Relaxed structures: Mg2TaN3

In Mg2TaN3, one N atom in 24 (next to 3 Mg and 2 Ta) was replaced by Si, P or Se. All runs used one cell of 48 atoms, in which the atoms and the lattice relaxed.

Mg2TaN3 (C2/c), relaxed in r2SCAN+D3(BJ):
{"group": "C2/c", "cell": {"a": 9.428, "b": 6.127, "c": 5.665, "beta": 117.45}, "sites": [["Mg", "8f", 0.1643, 0.0799, 0.5759], ["N", "4e", 0, 0.0983, 0.75], ["N", "8f", 0.1564, 0.4308, 0.5753], ["Ta", "4e", 0, 0.4108, 0.75]]}

Si substituting for N (next to 3 Mg and 2 Ta) in Mg2TaN3 (C2/c), 1 in 24, spin-polarized, relaxed in r2SCAN:
48
Lattice="-2.7341 6.2306 5.1173 -2.6275 -6.1777 5.1088 9.4895 -0.0822 -0.0668" pbc="T T T"
Si 6.598 -0.128 0.63
N 8.367 0.419 1.14
Ta 4.225 -0.492 1.272
Mg 2.109 -2.52 2.1
N 2.086 -0.376 2.118
Mg 6.659 0.699 2.839
N -0.07 -2.647 2.943
Mg -0.055 -0.5 2.926
Mg 4.645 2.62 2.922
N -0.1 3.472 2.879
N 4.637 0.46 3.11
N 2.744 -3.695 3.682
Ta -1.968 -2.584 3.831
Ta 2.719 0.517 3.779
N 2.671 2.456 3.815
Ta -1.937 3.659 3.819
N -2.001 -0.673 4.011
N 5.559 3.443 4.645
Mg 0.766 -3.623 4.652
N 5.503 -2.779 4.701
N 0.736 0.427 4.705
Mg 0.728 2.598 4.718
Mg 5.366 -0.662 4.788
Mg -1.136 -5.75 5.397
N 3.297 -0.545 5.425
N -1.478 -3.666 5.471
Mg 3.357 -2.707 5.463
N -1.397 2.687 5.504
Mg 3.397 3.527 5.465
Mg -1.313 0.504 5.573
Ta 6.089 -3.776 6.263
N 1.368 -2.545 6.332
Ta 1.349 -0.581 6.303
N 6.119 0.597 6.311
N 1.392 3.815 6.341
Ta -3.348 2.6 6.367
Mg 4.108 0.499 7.116
Mg -0.637 -2.65 7.231
N -0.565 -0.5 7.239
N 4.177 2.636 7.229
N 4.201 -3.518 7.279
N 2.032 0.471 7.835
Mg -2.612 -0.48 8.004
Mg 2.043 2.616 7.965
Ta 0.036 0.629 8.842
N -4.609 -0.581 8.867
Mg 2.948 -0.631 9.352
N -1.853 0.458 9.799

Si substituting for N (next to 3 Mg and 2 Ta) in Mg2TaN3 (C2/c), 1 in 24, spin-polarized, relaxed in PBEsol:
48
Lattice="-2.7192 6.2207 5.1044 -2.6071 -6.1769 5.11 9.459 -0.0865 -0.0499" pbc="T T T"
Si 6.58 -0.098 0.648
N 8.362 0.41 1.152
Ta 4.2 -0.482 1.293
Mg 2.099 -2.52 2.108
N 2.093 -0.374 2.118
N -0.058 -2.65 2.94
Mg -0.05 -0.502 2.924
Mg 6.653 0.702 2.877
Mg 4.633 2.611 2.921
N -0.092 3.462 2.871
N 4.629 0.453 3.129
N 2.74 -3.699 3.683
Ta -1.957 -2.591 3.831
Ta 2.712 0.511 3.792
N 2.666 2.451 3.819
Ta -1.925 3.648 3.807
N -1.979 -0.679 4.01
N 5.548 3.432 4.645
Mg 0.762 -3.633 4.656
N 5.502 -2.789 4.706
N 0.744 0.42 4.707
Mg 0.729 2.596 4.718
Mg 5.357 -0.677 4.799
Mg -1.14 -5.758 5.404
N 3.293 -0.557 5.433
N -1.455 -3.668 5.466
Mg 3.357 -2.724 5.468
N -1.382 2.682 5.493
Mg 3.396 3.532 5.463
Mg -1.297 0.501 5.575
Ta 6.086 -3.782 6.277
N 1.375 -2.555 6.335
Ta 1.354 -0.589 6.305
N 6.113 0.585 6.318
N 1.398 3.813 6.342
Ta -3.329 2.595 6.355
Mg 4.106 0.49 7.119
Mg -0.621 -2.66 7.23
N -0.553 -0.511 7.238
N 4.177 2.628 7.224
N 4.204 -3.527 7.279
N 2.035 0.462 7.841
Mg -2.589 -0.487 7.999
Mg 2.049 2.607 7.96
N -4.577 -0.589 8.849
Ta 0.052 0.616 8.834
Mg 2.946 -0.657 9.344
N -1.828 0.438 9.799

Si substituting for N (next to 3 Mg and 2 Ta) in Mg2TaN3 (C2/c), 1 in 24, spin-polarized, relaxed in r2SCAN+D3(BJ):
48
Lattice="-2.7238 6.201 5.1006 -2.6186 -6.1484 5.0916 9.449 -0.081 -0.07" pbc="T T T"
Si 6.573 -0.127 0.632
N 8.336 0.408 1.134
Ta 4.209 -0.488 1.267
Mg 2.097 -2.508 2.093
N 2.071 -0.374 2.108
Mg 6.629 0.701 2.835
N -0.067 -2.633 2.934
Mg -0.055 -0.497 2.914
Mg 4.626 2.611 2.909
N -0.099 3.457 2.871
N 4.619 0.461 3.102
N 2.732 -3.674 3.669
Ta -1.963 -2.572 3.819
Ta 2.705 0.516 3.765
N 2.658 2.451 3.8
Ta -1.93 3.645 3.806
N -1.992 -0.666 4
Mg 0.759 -3.609 4.634
N 5.53 3.436 4.625
N 5.476 -2.767 4.679
N 0.727 0.428 4.687
Mg 0.722 2.588 4.702
Mg 5.34 -0.661 4.771
Mg -1.134 -5.724 5.377
Mg 3.341 -2.697 5.44
N 3.284 -0.547 5.407
Mg 3.379 3.513 5.441
N -1.47 -3.65 5.455
N -1.39 2.674 5.487
Mg -1.309 0.504 5.556
Ta 6.062 -3.76 6.24
N 1.359 -2.54 6.307
Ta 1.34 -0.58 6.279
N 6.092 0.59 6.286
Ta -3.338 2.588 6.346
N 1.382 3.793 6.319
Mg 4.086 0.496 7.089
N 4.176 -3.5 7.249
Mg -0.636 -2.639 7.204
N -0.568 -0.503 7.214
N 4.154 2.623 7.198
N 2.024 0.471 7.807
Mg 2.032 2.604 7.932
Mg -2.602 -0.477 7.975
N -4.592 -0.57 8.834
Ta 0.035 0.623 8.813
Mg 2.932 -0.623 9.318
N -1.854 0.455 9.764

Si substituting for N (next to 3 Mg and 2 Ta) in Mg2TaN3 (C2/c), 1 in 24, spin-polarized, relaxed in HSE06:
48
Lattice="-2.7333 6.2253 5.1083 -2.6229 -6.1719 5.1011 9.4843 -0.085 -0.0644" pbc="T T T"
Si 6.607 -0.111 0.643
N 8.363 0.414 1.137
Ta 4.228 -0.489 1.274
Mg 2.113 -2.517 2.097
N 2.093 -0.371 2.113
N -0.073 -2.648 2.939
Mg -0.057 -0.502 2.921
Mg 6.645 0.7 2.858
Mg 4.638 2.617 2.918
N -0.103 3.464 2.869
N 4.628 0.458 3.111
N 2.745 -3.698 3.674
Ta -1.968 -2.581 3.825
Ta 2.715 0.516 3.775
N 2.668 2.45 3.811
Ta -1.934 3.656 3.81
N -1.998 -0.677 4.005
Mg 0.77 -3.624 4.643
N 5.563 3.437 4.637
N 5.507 -2.781 4.695
N 0.742 0.423 4.698
Mg 0.73 2.597 4.713
Mg 5.356 -0.667 4.787
Mg -1.127 -5.747 5.385
N 3.289 -0.547 5.416
N -1.484 -3.665 5.46
Mg 3.352 -2.713 5.456
N -1.4 2.69 5.493
Mg 3.395 3.529 5.454
Mg -1.311 0.504 5.564
Ta 6.084 -3.779 6.253
N 1.368 -2.542 6.323
Ta 1.347 -0.583 6.296
N 6.117 0.599 6.3
N 1.394 3.819 6.332
Ta -3.347 2.599 6.356
Mg 4.105 0.497 7.105
Mg -0.635 -2.649 7.22
N -0.557 -0.499 7.228
N 4.181 2.635 7.217
N 4.208 -3.52 7.27
N 2.03 0.466 7.821
Mg 2.042 2.611 7.949
Mg -2.605 -0.477 7.988
Ta 0.042 0.628 8.834
N -4.602 -0.584 8.851
Mg 2.948 -0.638 9.335
N -1.844 0.454 9.784

P substituting for N (next to 3 Mg and 2 Ta) in Mg2TaN3 (C2/c), 1 in 24, relaxed in r2SCAN:
48
Lattice="-2.6696 6.2059 5.0828 -2.6782 -6.2039 5.0758 9.5929 0.0066 0.0007" pbc="T T T"
P 6.294 -0.491 0.485
Ta 4.018 -0.574 1.293
N -0.555 0.691 1.312
N 2.136 -0.43 2.167
Mg 6.944 0.66 2.429
N -0.068 -2.666 2.881
Mg 0.036 -0.503 2.935
Mg 4.796 2.609 2.92
N -0.033 3.547 2.921
N 4.693 0.422 2.971
N 2.744 -3.662 3.769
Ta 7.576 -2.54 3.794
Ta 2.78 0.529 3.808
N 2.752 2.445 3.785
Ta -2.001 3.648 3.824
N -1.984 -0.625 3.861
Mg 0.732 -3.551 4.685
N 5.633 -2.672 4.672
Mg 5.52 -0.52 4.71
N 0.826 0.411 4.706
Mg 0.721 2.582 4.675
N 5.689 3.46 4.656
N -1.369 -3.479 5.429
N -1.377 2.649 5.445
Mg -1.282 -5.645 5.465
Mg 3.478 -2.621 5.468
N 3.397 -0.443 5.471
Mg -1.306 0.485 5.481
Mg 3.432 3.345 5.486
Ta 1.458 -0.543 6.336
N 6.244 0.613 6.342
Ta 6.241 2.538 6.335
N 1.387 3.708 6.341
Ta -3.322 -3.616 6.353
N 1.447 -2.479 6.358
N 4.321 -3.484 7.234
Mg -0.585 -2.582 7.233
N -0.527 -0.416 7.204
Mg 4.219 0.497 7.205
N 4.305 2.633 7.237
Mg -0.631 3.594 7.201
N 2.056 0.487 7.941
Mg -2.656 -0.5 8.005
Mg 2.136 2.627 8.013
Ta 0.04 0.635 8.782
N -4.642 -0.609 8.89
Mg 3.072 -0.406 9.69
N -1.845 0.446 9.776

P substituting for N (next to 3 Mg and 2 Ta) in Mg2TaN3 (C2/c), 1 in 24, relaxed in PBEsol:
48
Lattice="-2.654 6.1991 5.0799 -2.6631 -6.1953 5.0704 9.5649 0.0071 0.015" pbc="T T T"
P 6.282 -0.488 0.507
Ta 4.006 -0.57 1.299
N -0.558 0.688 1.313
N 2.13 -0.429 2.172
Mg 6.931 0.667 2.45
N -0.065 -2.666 2.879
Mg 0.039 -0.503 2.937
Mg 4.787 2.608 2.923
N -0.031 3.543 2.921
N 4.685 0.42 2.978
N 2.743 -3.657 3.772
Ta 7.558 -2.541 3.805
Ta 2.776 0.525 3.811
N 2.746 2.443 3.783
Ta -1.988 3.645 3.821
N -1.971 -0.625 3.862
Mg 0.738 -3.547 4.682
N 5.622 -2.67 4.678
Mg 5.51 -0.518 4.719
N 0.828 0.41 4.709
Mg 0.725 2.581 4.674
N 5.674 3.462 4.665
N -1.359 -3.475 5.426
N -1.367 2.649 5.442
Mg -1.269 -5.636 5.464
Mg 3.476 -2.618 5.469
N 3.394 -0.439 5.477
Mg -1.293 0.485 5.482
Mg 3.436 3.338 5.484
Ta -3.305 -3.606 6.346
Ta 1.462 -0.539 6.339
Ta 6.231 2.54 6.343
N 1.394 3.703 6.339
N 1.451 -2.476 6.355
N 6.237 0.613 6.35
N 4.316 -3.47 7.237
Mg -0.574 -2.579 7.228
N -0.513 -0.415 7.207
Mg 4.217 0.496 7.211
N 4.302 2.633 7.243
Mg -0.62 3.588 7.199
Mg -2.63 -0.494 8.002
N 2.061 0.483 7.95
Mg 2.144 2.627 8.012
Ta 0.06 0.63 8.787
N -4.608 -0.603 8.883
Mg 3.08 -0.402 9.694
N -1.821 0.445 9.776

P substituting for N (next to 3 Mg and 2 Ta) in Mg2TaN3 (C2/c), 1 in 24, relaxed in r2SCAN+D3(BJ):
48
Lattice="-2.6595 6.176 5.0694 -2.6691 -6.1711 5.0584 9.5524 0.0074 -0.0025" pbc="T T T"
P 6.272 -0.486 0.489
Ta 4.002 -0.57 1.285
N -0.557 0.68 1.306
N 2.122 -0.429 2.157
Mg 6.908 0.662 2.426
N -0.066 -2.651 2.873
Mg 0.034 -0.499 2.926
Mg 4.776 2.599 2.909
N -0.032 3.531 2.915
N 4.677 0.424 2.962
N 2.733 -3.636 3.755
Ta 7.542 -2.526 3.778
Ta 2.767 0.527 3.793
N 2.738 2.439 3.77
Ta -1.991 3.634 3.813
N -1.977 -0.616 3.852
N 5.657 3.452 4.639
Mg 0.728 -3.533 4.668
N 5.602 -2.656 4.651
Mg 5.494 -0.516 4.695
N 0.816 0.411 4.689
Mg 0.717 2.57 4.661
Mg -1.279 -5.616 5.446
N -1.364 -3.462 5.414
Mg 3.462 -2.607 5.446
N -1.371 2.636 5.432
N 3.384 -0.441 5.455
Mg -1.301 0.484 5.465
Mg 3.417 3.329 5.465
Ta -3.312 -3.597 6.331
N 1.438 -2.471 6.334
Ta 1.45 -0.54 6.316
N 6.216 0.608 6.319
Ta 6.213 2.528 6.313
N 1.38 3.685 6.319
N 4.294 -3.462 7.207
Mg -0.586 -2.568 7.208
N -0.53 -0.415 7.182
Mg 4.199 0.495 7.181
N 4.28 2.62 7.212
Mg -0.631 3.579 7.179
N 2.049 0.486 7.92
Mg -2.644 -0.493 7.98
Mg 2.127 2.618 7.984
Ta 0.042 0.634 8.756
N -4.622 -0.596 8.863
Mg 3.056 -0.402 9.656
N -1.843 0.449 9.744

P substituting for N (next to 3 Mg and 2 Ta) in Mg2TaN3 (C2/c), 1 in 24, relaxed in HSE06:
48
Lattice="-2.6659 6.2031 5.0762 -2.6759 -6.2011 5.0686 9.5879 0.0076 0.0038" pbc="T T T"
P 6.296 -0.492 0.492
Ta 4.014 -0.575 1.294
N -0.551 0.696 1.311
N 2.141 -0.427 2.166
Mg 6.941 0.663 2.432
N -0.072 -2.667 2.875
Mg 0.036 -0.502 2.929
Mg 4.792 2.609 2.918
N -0.037 3.544 2.917
N 4.684 0.419 2.969
N 2.741 -3.664 3.765
Ta 7.574 -2.536 3.79
Ta 2.78 0.53 3.804
N 2.75 2.441 3.782
Ta -1.999 3.647 3.819
N -1.982 -0.627 3.855
Mg 0.733 -3.548 4.681
N 5.637 -2.672 4.667
Mg 5.518 -0.52 4.708
N 0.832 0.407 4.701
Mg 0.721 2.581 4.671
N 5.694 3.453 4.65
N -1.371 -3.473 5.42
N -1.379 2.65 5.437
Mg -1.28 -5.64 5.457
Mg 3.477 -2.621 5.462
N 3.391 -0.439 5.467
Mg -1.304 0.483 5.473
Mg 3.429 3.342 5.48
Ta -3.317 -3.615 6.343
Ta 1.461 -0.542 6.329
N 6.243 0.617 6.336
Ta 6.241 2.536 6.327
N 1.387 3.71 6.334
N 1.448 -2.473 6.352
N 4.327 -3.48 7.225
Mg -0.583 -2.579 7.226
N -0.52 -0.41 7.196
Mg 4.22 0.499 7.198
N 4.31 2.634 7.229
Mg -0.63 3.592 7.193
N 2.049 0.487 7.934
Mg -2.653 -0.499 7.995
Mg 2.138 2.627 8.003
Ta 0.045 0.636 8.77
N -4.638 -0.613 8.879
Mg 3.076 -0.4 9.681
N -1.832 0.441 9.767

Se substituting for N (next to 3 Mg and 2 Ta) in Mg2TaN3 (C2/c), 1 in 24, relaxed in r2SCAN:
48
Lattice="-2.6828 6.2093 5.0699 -2.6897 -6.2194 5.0787 9.6243 0.0052 -0.0061" pbc="T T T"
Se 6.365 -0.567 0.538
Ta 3.947 -0.574 1.338
N -0.577 0.692 1.3
N 2.109 -0.464 2.155
Mg 7.002 0.704 2.477
Mg 4.826 -3.588 2.939
N -0.069 -2.677 2.88
Mg 0.03 -0.518 2.922
N 4.704 0.423 2.941
Mg 4.803 2.624 2.901
N 2.74 -3.683 3.757
Ta 7.607 -2.565 3.782
Ta 2.769 0.533 3.812
N 2.752 2.448 3.761
Ta -2.001 3.649 3.803
N -1.992 -0.641 3.851
N 5.701 3.484 4.634
N 0.85 -5.774 4.722
Mg 0.728 -3.566 4.685
N 5.638 -2.671 4.663
Mg 5.538 -0.529 4.689
N 0.822 0.413 4.69
Mg 0.704 2.588 4.655
N -1.376 -3.501 5.43
N -1.385 2.635 5.422
Mg -1.298 -5.651 5.463
Mg 3.489 -2.609 5.46
N 3.408 -0.435 5.469
Mg -1.316 0.477 5.467
Mg 3.41 3.242 5.494
Ta -3.334 -3.618 6.338
N 1.441 -2.466 6.343
Ta 1.474 -0.53 6.324
N 6.263 0.611 6.316
Ta 6.267 2.539 6.303
N 1.393 3.699 6.333
N 4.318 -3.492 7.212
Mg -0.6 -2.583 7.214
N -0.547 -0.401 7.199
Mg 4.261 0.488 7.19
N 4.308 2.611 7.224
Mg -0.653 3.567 7.177
N -2.72 -2.655 7.984
Mg -2.664 -0.499 8
N 2.052 0.466 7.978
Ta 0.047 0.63 8.749
N -4.638 -0.616 8.875
Mg 3.129 -0.421 9.654

Se substituting for N (next to 3 Mg and 2 Ta) in Mg2TaN3 (C2/c), 1 in 24, relaxed in PBEsol:
48
Lattice="-2.6672 6.2025 5.0653 -2.6749 -6.2114 5.0723 9.5975 0.0058 0.0085" pbc="T T T"
Se 6.35 -0.568 0.562
Ta 3.938 -0.572 1.344
N -0.582 0.691 1.301
N 2.101 -0.464 2.161
Mg 6.993 0.715 2.496
Mg 4.819 -3.582 2.942
N -0.065 -2.678 2.88
Mg 0.03 -0.52 2.922
N 4.693 0.421 2.945
Mg 4.796 2.623 2.902
N 2.74 -3.679 3.761
Ta 7.591 -2.568 3.791
N -1.981 -0.642 3.848
Ta 2.762 0.528 3.815
N 2.747 2.446 3.755
Ta -1.988 3.646 3.798
N 5.686 3.484 4.642
N 0.859 -5.77 4.723
Mg 0.734 -3.562 4.683
N 5.629 -2.668 4.669
Mg 5.529 -0.526 4.693
N 0.824 0.413 4.689
Mg 0.709 2.588 4.653
N -1.366 -3.497 5.429
N -1.376 2.634 5.418
Mg -1.285 -5.643 5.462
Mg 3.488 -2.603 5.458
N 3.405 -0.427 5.473
Mg -1.304 0.476 5.464
Mg 3.42 3.227 5.488
Ta -3.317 -3.608 6.33
N 1.444 -2.46 6.339
Ta 1.476 -0.524 6.327
N 6.256 0.61 6.322
Ta 6.26 2.54 6.309
N 1.4 3.695 6.33
N 4.313 -3.475 7.212
Mg -0.59 -2.578 7.209
N -0.531 -0.398 7.198
Mg 4.259 0.486 7.195
N 4.308 2.61 7.23
Mg -0.64 3.56 7.174
N -2.703 -2.65 7.977
Mg -2.639 -0.494 7.994
N 2.058 0.461 7.986
Ta 0.067 0.623 8.755
N -4.605 -0.611 8.867
Mg 3.137 -0.417 9.657

Se substituting for N (next to 3 Mg and 2 Ta) in Mg2TaN3 (C2/c), 1 in 24, relaxed in r2SCAN+D3(BJ):
48
Lattice="-2.672 6.1802 5.0562 -2.6797 -6.1868 5.0603 9.5819 0.0058 -0.0088" pbc="T T T"
Se 6.343 -0.564 0.544
Ta 3.933 -0.572 1.329
N -0.577 0.683 1.295
N 2.097 -0.462 2.146
Mg 6.962 0.706 2.475
Mg 4.806 -3.569 2.923
N -0.066 -2.662 2.872
Mg 0.027 -0.514 2.913
N 4.688 0.426 2.931
Mg 4.782 2.614 2.889
N 2.729 -3.659 3.744
N 2.737 2.443 3.744
Ta 7.572 -2.55 3.766
N -1.985 -0.631 3.842
Ta 2.756 0.53 3.797
Ta -1.991 3.636 3.792
N 5.607 -2.655 4.642
Mg 0.7 2.577 4.639
N 5.667 3.474 4.617
N 0.839 -5.741 4.701
Mg 0.723 -3.548 4.667
Mg 5.511 -0.524 4.674
N 0.812 0.415 4.672
Mg -1.292 -5.621 5.444
N -1.369 -3.483 5.415
Mg 3.472 -2.594 5.436
N -1.379 2.623 5.407
N 3.396 -0.431 5.451
Mg -1.311 0.477 5.45
Mg 3.396 3.225 5.471
Ta -3.323 -3.599 6.317
N 1.432 -2.458 6.318
Ta 1.464 -0.527 6.303
N 6.234 0.605 6.294
Ta 6.237 2.529 6.281
N 1.386 3.677 6.309
N 4.291 -3.469 7.183
Mg -0.601 -2.568 7.188
N -0.548 -0.4 7.176
Mg 4.238 0.486 7.167
N 4.283 2.599 7.199
Mg -0.652 3.552 7.155
N -2.709 -2.637 7.959
Mg -2.651 -0.492 7.974
N 2.048 0.466 7.954
Ta 0.048 0.628 8.725
N -4.618 -0.602 8.848
Mg 3.113 -0.415 9.62

Se substituting for N (next to 3 Mg and 2 Ta) in Mg2TaN3 (C2/c), 1 in 24, relaxed in HSE06:
48
Lattice="-2.6805 6.2014 5.0638 -2.6853 -6.2122 5.0746 9.6191 0.0036 -0.0025" pbc="T T T"
Se 6.365 -0.566 0.546
Ta 3.946 -0.579 1.339
N -0.577 0.695 1.298
N 2.112 -0.46 2.151
Mg 6.997 0.705 2.487
Mg 4.823 -3.585 2.939
N -0.073 -2.678 2.877
Mg 0.031 -0.517 2.916
N 4.698 0.416 2.942
Mg 4.799 2.621 2.901
N -0.036 3.556 2.904
N 2.738 -3.684 3.757
Ta 7.605 -2.564 3.781
N -1.988 -0.643 3.847
Ta 2.771 0.531 3.808
N 2.749 2.442 3.758
Ta -1.999 3.648 3.799
N 5.704 3.474 4.63
N 0.858 -5.77 4.721
Mg 0.729 -3.561 4.684
N 5.644 -2.673 4.661
Mg 5.536 -0.531 4.688
N 0.829 0.406 4.687
Mg 0.703 2.583 4.652
N -1.378 -3.492 5.424
N -1.387 2.635 5.416
Mg -1.293 -5.643 5.458
Mg 3.487 -2.609 5.459
N 3.402 -0.433 5.466
Mg -1.313 0.474 5.461
Mg 3.406 3.232 5.491
Ta -3.33 -3.615 6.333
N 1.442 -2.462 6.34
Ta 1.478 -0.53 6.319
N 6.264 0.61 6.312
Ta 6.267 2.532 6.297
N 1.395 3.695 6.329
N 4.326 -3.486 7.207
Mg -0.597 -2.581 7.21
N -0.538 -0.396 7.193
Mg 4.264 0.486 7.183
N 4.315 2.609 7.217
Mg -0.651 3.559 7.172
Mg -2.661 -0.498 7.992
N 2.045 0.463 7.973
Ta 0.047 0.626 8.744
N -4.634 -0.616 8.865
Mg 3.132 -0.414 9.645
